Relaxed crystal structures

Mg3ZnSe4 (P-43m), relaxed in HSEsol:
{"group": "P-43m", "cell": {"a": 5.845}, "sites": [["Mg", "3c", 0, 0.5, 0.5], ["Zn", "1a", 0, 0, 0], ["Se", "4e", 0.2434, 0.2434, 0.2434]]}

Mg12Zn3GeSe16 (I-43m), relaxed in HSEsol:
{"group": "I-43m", "cell": {"a": 11.768}, "sites": [["Ge", "2a", 0, 0, 0], ["Zn", "6b", 0, 0.5, 0.5], ["Mg", "24g", 0.2536, 0.2536, 0], ["Se", "8c", 0.1321, 0.1321, 0.1321], ["Se", "24g", 0.1199, 0.1199, 0.6226]]}

TlMg12Zn3Se16 (I-43m), relaxed in r2SCAN:
{"group": "I-43m", "cell": {"a": 11.872}, "sites": [["Tl", "2a", 0, 0, 0], ["Mg", "24g", 0.245, 0.245, 0.4996], ["Zn", "6b", 0, 0.5, 0.5], ["Se", "8c", 0.1391, 0.1391, 0.1391], ["Se", "24g", 0.1193, 0.1193, 0.6229]]}

Mg12Zn3GaSe16 (R3m), relaxed in HSEsol:
{"group": "R3m", "cell": {"a": 16.572, "c": 20.3}, "sites": [["Ga", "3a", 0, 0, 0.9199], ["Ga", "3a", 0, 0, 0.5006], ["Zn", "9b", 0.1662, -0.1662, 0.3332], ["Zn", "9b", -0.1653, 0.1653, 0.1659], ["Mg", "9b", 0.0797, -0.0797, 0.1662], ["Mg", "9b", -0.0828, 0.0828, 0.8331], ["Mg", "18c", 0.2511, -0.0008, 0.0012], ["Mg", "9b", 0.0857, -0.0857, 0.6667], ["Mg", "9b", -0.0827, 0.0827, 0.3315], ["Mg", "18c", 0.2511, -0.0023, 0.5013], ["Se", "3a", 0, 0, 0.1185], ["Se", "9b", -0.0871, 0.0871, 0.9592], ["Se", "3a", 0, 0, 0.62], ["Se", "9b", -0.0795, 0.0795, 0.4608], ["Se", "9b", -0.1661, 0.1661, 0.2885], ["Se", "9b", -0.2461, 0.2461, 0.1249], ["Se", "18c", 0.331, 0.4159, 0.7939], ["Se", "9b", 0.1665, -0.1665, 0.4541], ["Se", "9b", 0.0857, -0.0857, 0.2932], ["Se", "18c", 0.3272, 0.4137, 0.2929]]}

Mg12Zn3InSe16 (R3m), relaxed in r2SCAN:
{"group": "R3m", "cell": {"a": 16.816, "c": 20.323}, "sites": [["In", "3a", 0, 0, 0.9565], ["In", "3a", 0, 0, 0.5008], ["Zn", "9b", 0.1648, -0.1648, 0.3314], ["Zn", "9b", -0.1668, 0.1668, 0.1677], ["Mg", "9b", 0.0803, -0.0803, 0.1621], ["Mg", "9b", -0.0855, 0.0855, 0.8341], ["Mg", "18c", 0.2581, 0.0004, 0.0018], ["Mg", "9b", 0.0861, -0.0861, 0.6698], ["Mg", "9b", -0.0832, 0.0832, 0.3285], ["Mg", "18c", 0.2524, -0.0023, 0.5015], ["Se", "3a", 0, 0, 0.1115], ["Se", "9b", -0.101, 0.101, 0.9564], ["Se", "3a", 0, 0, 0.6293], ["Se", "9b", -0.0845, 0.0845, 0.4574], ["Se", "9b", -0.167, 0.167, 0.2906], ["Se", "9b", -0.2479, 0.2479, 0.1291], ["Se", "18c", 0.3286, 0.4143, 0.7948], ["Se", "9b", 0.1649, -0.1649, 0.4528], ["Se", "9b", 0.0844, -0.0844, 0.29], ["Se", "18c", 0.3243, 0.4151, 0.2934]]}

Mg12Zn3AlSe16 (R3m), relaxed in r2SCAN:
{"group": "R3m", "cell": {"a": 16.626, "c": 20.475}, "sites": [["Al", "3a", 0, 0, 0.9293], ["Al", "3a", 0, 0, 0.4999], ["Zn", "9b", 0.1671, -0.1671, 0.3356], ["Zn", "9b", -0.1642, 0.1642, 0.1644], ["Mg", "9b", 0.0804, -0.0804, 0.1686], ["Mg", "9b", -0.076, 0.076, 0.8337], ["Mg", "18c", 0.2501, -0.0018, 0.0011], ["Mg", "9b", 0.086, -0.086, 0.6645], ["Mg", "9b", -0.0828, 0.0828, 0.3323], ["Mg", "18c", 0.251, -0.0039, 0.5006], ["Se", "3a", 0, 0, 0.1236], ["Se", "9b", -0.0842, 0.0842, 0.9611], ["Se", "3a", 0, 0, 0.6184], ["Se", "9b", -0.0794, 0.0794, 0.4612], ["Se", "9b", -0.1659, 0.1659, 0.2873], ["Se", "9b", -0.2438, 0.2438, 0.1214], ["Se", "18c", 0.3324, 0.4172, 0.7931], ["Se", "9b", 0.1699, -0.1699, 0.4562], ["Se", "9b", 0.0862, -0.0862, 0.2951], ["Se", "18c", 0.3278, 0.413, 0.292]]}

Mg9Zn2GaSe12 (Cm), relaxed in HSEsol:
{"group": "Cm", "cell": {"a": 24.931, "b": 8.303, "c": 11.708, "beta": 90.01}, "sites": [["Ga", "2a", 0.0536, 0, 0.9193], ["Ga", "2a", 0.3315, 0, 0.5001], ["Zn", "2a", 0.0011, 0, 0.4964], ["Zn", "2a", 0.335, 0, 0.0001], ["Zn", "2a", 0.6672, 0, 0.0009], ["Zn", "2a", 0.667, 0, 0.5007], ["Mg", "2a", 0.1661, 0, -0.0004], ["Mg", "2a", 0.4993, 0, 0.0012], ["Mg", "2a", 0.835, 0, 0.007], ["Mg", "2a", 0.1651, 0, 0.4951], ["Mg", "2a", 0.5007, 0, 0.5005], ["Mg", "2a", 0.8334, 0, 0.5025], ["Mg", "4b", 0.0833, 0.2535, 0.2529], ["Mg", "4b", 0.2482, 0.2476, 0.2465], ["Mg", "4b", 0.4172, 0.2543, 0.2472], ["Mg", "4b", 0.0836, 0.2506, 0.7494], ["Mg", "4b", 0.2508, 0.2551, 0.7535], ["Mg", "4b", 0.4147, 0.2537, 0.75], ["Se", "2a", 0.0853, 0, 0.1355], ["Se", "2a", 0.917, 0, 0.1276], ["Se", "2a", 0.0812, 0, 0.6179], ["Se", "2a", 0.9192, 0, 0.6185], ["Se", "2a", 0.4142, 0, 0.1245], ["Se", "2a", 0.2533, 0, 0.119], ["Se", "2a", 0.4108, 0, 0.6179], ["Se", "2a", 0.2525, 0, 0.6208], ["Se", "2a", 0.7475, 0, 0.1233], ["Se", "2a", 0.5856, 0, 0.1213], ["Se", "2a", 0.7485, 0, 0.6214], ["Se", "2a", 0.5866, 0, 0.6198], ["Se", "4b", 0.9976, 0.258, 0.8702], ["Se", "4b", -0.0008, 0.2458, 0.3796], ["Se", "4b", 0.3331, 0.2446, 0.8802], ["Se", "4b", 0.3321, 0.2376, 0.3806], ["Se", "4b", 0.6678, 0.2402, 0.8783], ["Se", "4b", 0.6675, 0.2409, 0.3795]]}

Mg8Zn3GaSe12 (Cm), relaxed in HSEsol:
{"group": "Cm", "cell": {"a": 24.817, "b": 8.264, "c": 11.673, "beta": 90.2}, "sites": [["Ga", "2a", 0.0517, 0, 0.9167], ["Ga", "2a", 0.3331, 0, 0.5006], ["Mg", "2a", 0.0021, 0, 0.498], ["Mg", "2a", 0.3351, 0, -0.0011], ["Mg", "2a", 0.6679, 0, 0.0001], ["Mg", "2a", 0.6636, 0, 0.5009], ["Zn", "2a", 0.1687, 0, 0.0021], ["Zn", "2a", 0.4972, 0, 0.0025], ["Zn", "2a", 0.8365, 0, 0.0092], ["Zn", "2a", 0.1662, 0, 0.4898], ["Zn", "2a", 0.5, 0, 0.4975], ["Zn", "2a", 0.8332, 0, 0.508], ["Mg", "4b", 0.0818, 0.2522, 0.2471], ["Mg", "4b", 0.2493, 0.2482, 0.25], ["Mg", "4b", 0.4168, 0.2561, 0.2469], ["Mg", "4b", 0.0816, 0.2449, 0.7528], ["Mg", "4b", 0.2508, 0.2523, 0.7506], ["Mg", "4b", 0.4144, 0.2528, 0.7525], ["Se", "2a", 0.0871, 0, 0.1237], ["Se", "2a", 0.9169, 0, 0.1215], ["Se", "2a", 0.0886, 0, 0.6156], ["Se", "2a", 0.9157, 0, 0.6204], ["Se", "2a", 0.4177, 0, 0.1272], ["Se", "2a", 0.2501, 0, 0.1223], ["Se", "2a", 0.4138, 0, 0.6164], ["Se", "2a", 0.2515, 0, 0.6142], ["Se", "2a", 0.7531, 0, 0.1258], ["Se", "2a", 0.5809, 0, 0.1181], ["Se", "2a", 0.7508, 0, 0.6199], ["Se", "2a", 0.579, 0, 0.6242], ["Se", "4b", 0.9961, 0.2646, 0.8787], ["Se", "4b", 0.9993, 0.2574, 0.3784], ["Se", "4b", 0.3323, 0.2593, 0.8805], ["Se", "4b", 0.3331, 0.2462, 0.3857], ["Se", "4b", 0.6681, 0.2563, 0.8775], ["Se", "4b", 0.6662, 0.2532, 0.3758]]}

Mg8Zn3GaSe12 (P1), relaxed in HSEsol:
{"group": "P1", "cell": {"a": 13.081, "b": 8.254, "c": 11.68, "alpha": 89.81, "beta": 90.1, "gamma": 108.29}, "sites": [["Ga", "1a", 0.1029, 0.0473, 0.9224], ["Ga", "1a", 0.6646, 0.3288, 0.4989], ["Zn", "1a", 0.1662, 0.3445, 0.2538], ["Zn", "1a", 0.4965, 0.0046, 0.2485], ["Zn", "1a", 0.8358, 0.6706, 0.2466], ["Zn", "1a", 0.1669, 0.3474, 0.745], ["Zn", "1a", 0.5075, 0.9961, 0.7518], ["Zn", "1a", 0.8241, 0.6591, 0.7492], ["Mg", "1a", 0.004, 0.0035, 0.4993], ["Mg", "1a", 0.6684, 0.3334, 0.0008], ["Mg", "1a", 0.3378, 0.6697, 0.0008], ["Mg", "1a", 0.3318, 0.6743, 0.5009], ["Mg", "1a", 0.3274, 0.1622, 0.9985], ["Mg", "1a", 0.9978, 0.4995, 0.0019], ["Mg", "1a", 0.674, 0.8345, 0.0082], ["Mg", "1a", 0.3331, 0.1712, 0.4962], ["Mg", "1a", -0.0019, 0.5031, 0.5009], ["Mg", "1a", 0.6672, 0.8311, 0.5014], ["Mg", "1a", 0.1636, 0.8391, 0.2487], ["Mg", "1a", 0.4972, 0.4959, 0.2505], ["Mg", "1a", 0.8367, 0.1606, 0.2486], ["Mg", "1a", 0.1661, 0.8436, 0.7579], ["Mg", "1a", 0.4994, 0.5017, 0.7496], ["Mg", "1a", 0.8325, 0.1563, 0.7501], ["Se", "1a", 0.1658, 0.1029, 0.1372], ["Se", "1a", 0.1702, 0.0991, 0.6272], ["Se", "1a", 0.8322, 0.4198, 0.1319], ["Se", "1a", 0.821, 0.4109, 0.6215], ["Se", "1a", 0.5035, 0.7602, 0.1333], ["Se", "1a", 0.5009, 0.757, 0.6257], ["Se", "1a", 0.8389, 0.9097, 0.1306], ["Se", "1a", 0.8341, 0.9055, 0.6249], ["Se", "1a", 0.499, 0.2451, 0.1253], ["Se", "1a", 0.5076, 0.2453, 0.6222], ["Se", "1a", 0.1681, 0.5851, 0.1266], ["Se", "1a", 0.1655, 0.5911, 0.6274], ["Se", "1a", 1.0042, 0.2581, 0.8671], ["Se", "1a", 0.9836, 0.7307, 0.8649], ["Se", "1a", 0.0041, 0.2576, 0.3752], ["Se", "1a", 0.9944, 0.7485, 0.3731], ["Se", "1a", 0.6662, 0.5841, 0.8733], ["Se", "1a", 0.6658, 0.0796, 0.8745], ["Se", "1a", 0.6696, 0.5702, 0.3778], ["Se", "1a", 0.6615, 0.0905, 0.3763], ["Se", "1a", 0.3463, 0.9211, 0.8689], ["Se", "1a", 0.3291, 0.4175, 0.8695], ["Se", "1a", 0.3369, 0.9236, 0.3703], ["Se", "1a", 0.3298, 0.4242, 0.3743]]}

Mg8Zn3GaSe12 (Cm), relaxed in r2SCAN:
{"group": "Cm", "cell": {"a": 24.976, "b": 8.321, "c": 14.368, "beta": 125.33}, "sites": [["Ga", "2a", 0.922, 0, 0.9203], ["Ga", "2a", 0.5003, 0, 0.5009], ["Mg", "2a", 0.6669, 0, 1.0029], ["Mg", "2a", 0.3318, 0, -0.0027], ["Mg", "2a", 0.8313, 0, 0.499], ["Mg", "2a", 0.1688, 0, 0.4995], ["Zn", "2a", 0.8309, 0, 0.0022], ["Zn", "2a", 0.5046, 0, 0.0017], ["Zn", "2a", 0.1662, 0, 0.0096], ["Zn", "2a", 0.6644, 0, 0.4895], ["Zn", "2a", 0.3324, 0, 0.499], ["Zn", "2a", 0.0026, 0, 0.5074], ["Mg", "4b", 0.001, 0.2549, 0.2475], ["Mg", "4b", 0.833, 0.2548, 0.2517], ["Mg", "4b", 0.6657, 0.2616, 0.2441], ["Mg", "4b", 0.8358, 0.2456, 0.7528], ["Mg", "4b", 0.6655, 0.2518, 0.7501], ["Mg", "4b", 0.504, 0.2526, 0.7536], ["Se", "2a", 0.9529, 0, 0.13], ["Se", "2a", 0.1183, 0, 0.1132], ["Se", "2a", 0.6253, 0, 0.1284], ["Se", "2a", 0.7939, 0, 0.1288], ["Se", "2a", 0.2893, 0, 0.1223], ["Se", "2a", 0.4583, 0, 0.1173], ["Se", "2a", 0.7844, 0, 0.617], ["Se", "2a", 0.9586, 0, 0.6212], ["Se", "2a", 0.4587, 0, 0.6175], ["Se", "2a", 0.62, 0, 0.6142], ["Se", "2a", 0.1223, 0, 0.6201], ["Se", "2a", 0.2947, 0, 0.6242], ["Se", "4b", 0.9628, 0.2654, 0.8772], ["Se", "4b", 0.6287, 0.2572, 0.8817], ["Se", "4b", 0.2905, 0.2572, 0.8765], ["Se", "4b", 0.7932, 0.2575, 0.3798], ["Se", "4b", 0.4621, 0.2454, 0.3839], ["Se", "4b", 0.126, 0.2537, 0.3758]]}

Mg17Zn5Ga2Se24 (Pm), relaxed in r2SCAN:
{"group": "Pm", "cell": {"a": 14.426, "b": 8.322, "c": 10.197, "beta": 90.16}, "sites": [["Ga", "1a", 0.001, 0, 0.8425], ["Ga", "1b", 0.6657, 0.5, 0.3361], ["Zn", "1a", 0.6618, 0, 0.341], ["Zn", "1a", 0.3318, 0, 0.6662], ["Zn", "1b", 0.167, 0.5, 0.3302], ["Zn", "1b", 0.835, 0.5, 0.6645], ["Zn", "1b", 0.5014, 0.5, -0.0042], ["Mg", "1a", 0.1591, 0, 0.3306], ["Mg", "1a", 0.8398, 0, 0.6781], ["Mg", "1a", 0.5008, 0, -0.0029], ["Mg", "1b", -0.0003, 0.5, 0.0009], ["Mg", "1b", 0.3312, 0.5, 0.6684], ["Mg", "2c", 0.921, 0.2465, 0.3359], ["Mg", "2c", 0.5822, 0.2459, 0.6646], ["Mg", "2c", 0.2528, 0.2501, 0.0018], ["Mg", "2c", 0.0829, 0.2508, 0.6653], ["Mg", "2c", 0.7472, 0.2556, 0.0021], ["Mg", "2c", 0.416, 0.2474, 0.3366], ["Se", "1a", -0.0048, 0, 0.2443], ["Se", "1a", 0.8245, 0, 0.9324], ["Se", "2c", 0.088, 0.2568, 0.9186], ["Se", "1a", 0.6704, 0, 0.58], ["Se", "1a", 0.5044, 0, 0.2505], ["Se", "2c", 0.7431, 0.2556, 0.2595], ["Se", "1a", 0.335, 0, 0.9097], ["Se", "1a", 0.173, 0, 0.5833], ["Se", "2c", 0.4144, 0.2442, 0.5869], ["Se", "1b", 0.1669, 0.5, 0.5723], ["Se", "1b", 0.0036, 0.5, 0.2525], ["Se", "2c", 0.2494, 0.2552, 0.2529], ["Se", "1b", 0.8315, 0.5, 0.9088], ["Se", "1b", 0.668, 0.5, 0.5755], ["Se", "2c", 0.9114, 0.2606, 0.5857], ["Se", "1b", 0.5073, 0.5, 0.2483], ["Se", "1b", 0.3409, 0.5, 0.9217], ["Se", "2c", 0.5806, 0.2583, 0.9167]]}

Mg17Zn5Ga2Se24 (Pm), relaxed in HSEsol:
{"group": "Pm", "cell": {"a": 14.349, "b": 8.274, "c": 10.131, "beta": 90.17}, "sites": [["Ga", "1a", 0.001, 0, 0.8424], ["Ga", "1b", 0.6659, 0.5, 0.336], ["Zn", "1a", 0.6623, 0, 0.3401], ["Zn", "1a", 0.3315, 0, 0.6659], ["Zn", "1b", 0.167, 0.5, 0.329], ["Zn", "1b", 0.8346, 0.5, 0.6636], ["Zn", "1b", 0.5017, 0.5, -0.0029], ["Mg", "1a", 0.1584, 0, 0.3305], ["Mg", "1a", 0.8387, 0, 0.6781], ["Mg", "1a", 0.5008, 0, -0.0031], ["Mg", "1b", -0.0005, 0.5, 0.0006], ["Mg", "1b", 0.3311, 0.5, 0.6691], ["Mg", "2c", 0.9212, 0.2457, 0.3357], ["Mg", "2c", 0.582, 0.246, 0.6648], ["Mg", "2c", 0.2529, 0.2499, 0.0019], ["Mg", "2c", 0.083, 0.252, 0.6648], ["Mg", "2c", 0.7473, 0.2559, 0.0023], ["Mg", "2c", 0.416, 0.2473, 0.3366], ["Se", "1a", -0.005, 0, 0.2407], ["Se", "1a", 0.8248, 0, 0.9329], ["Se", "2c", 0.0881, 0.2567, 0.9185], ["Se", "1a", 0.67, 0, 0.5794], ["Se", "1a", 0.5047, 0, 0.2505], ["Se", "2c", 0.743, 0.2559, 0.26], ["Se", "1a", 0.3351, 0, 0.9092], ["Se", "1a", 0.1725, 0, 0.5837], ["Se", "2c", 0.4142, 0.244, 0.5872], ["Se", "1b", 0.1672, 0.5, 0.5713], ["Se", "1b", 0.0036, 0.5, 0.2527], ["Se", "2c", 0.2493, 0.2551, 0.2533], ["Se", "1b", 0.8314, 0.5, 0.9078], ["Se", "1b", 0.668, 0.5, 0.5751], ["Se", "2c", 0.9113, 0.26, 0.5859], ["Se", "1b", 0.5078, 0.5, 0.2487], ["Se", "1b", 0.3414, 0.5, 0.9225], ["Se", "2c", 0.5806, 0.2587, 0.9171]]}

Mg8Zn3GaSe12 (Cm), relaxed in HSEsol:
{"group": "Cm", "cell": {"a": 24.803, "b": 8.274, "c": 14.298, "beta": 125.37}, "sites": [["Ga", "2a", 0.9221, 0, 0.9217], ["Ga", "2a", 0.5004, 0, 0.5013], ["Mg", "2a", 0.6665, 0, 0.0029], ["Mg", "2a", 0.3316, 0, -0.0029], ["Mg", "2a", 0.8309, 0, 0.4989], ["Mg", "2a", 0.1689, 0, 0.4994], ["Zn", "2a", 0.8309, 0, 0.0026], ["Zn", "2a", 0.5047, 0, 0.0021], ["Zn", "2a", 0.1658, 0, 0.0091], ["Zn", "2a", 0.6647, 0, 0.4906], ["Zn", "2a", 0.333, 0, 0.4992], ["Zn", "2a", 0.0024, 0, 0.507], ["Mg", "4b", 0.0011, 0.2552, 0.2482], ["Mg", "4b", 0.8329, 0.2548, 0.2517], ["Mg", "4b", 0.6654, 0.2628, 0.2436], ["Mg", "4b", 0.8361, 0.2468, 0.753], ["Mg", "4b", 0.6657, 0.252, 0.7502], ["Mg", "4b", 0.5038, 0.2527, 0.7536], ["Se", "2a", 0.9529, 0, 0.1314], ["Se", "2a", 0.1166, 0, 0.1113], ["Se", "2a", 0.6254, 0, 0.1291], ["Se", "2a", 0.7938, 0, 0.1288], ["Se", "2a", 0.2888, 0, 0.1219], ["Se", "2a", 0.4583, 0, 0.1173], ["Se", "2a", 0.7849, 0, 0.6184], ["Se", "2a", 0.9585, 0, 0.6207], ["Se", "2a", 0.4589, 0, 0.6174], ["Se", "2a", 0.62, 0, 0.6141], ["Se", "2a", 0.1223, 0, 0.6199], ["Se", "2a", 0.295, 0, 0.6239], ["Se", "4b", 0.9633, 0.265, 0.8782], ["Se", "4b", 0.629, 0.2576, 0.8819], ["Se", "4b", 0.291, 0.258, 0.877], ["Se", "4b", 0.7932, 0.258, 0.3799], ["Se", "4b", 0.4623, 0.2447, 0.3847], ["Se", "4b", 0.1263, 0.2543, 0.3764]]}
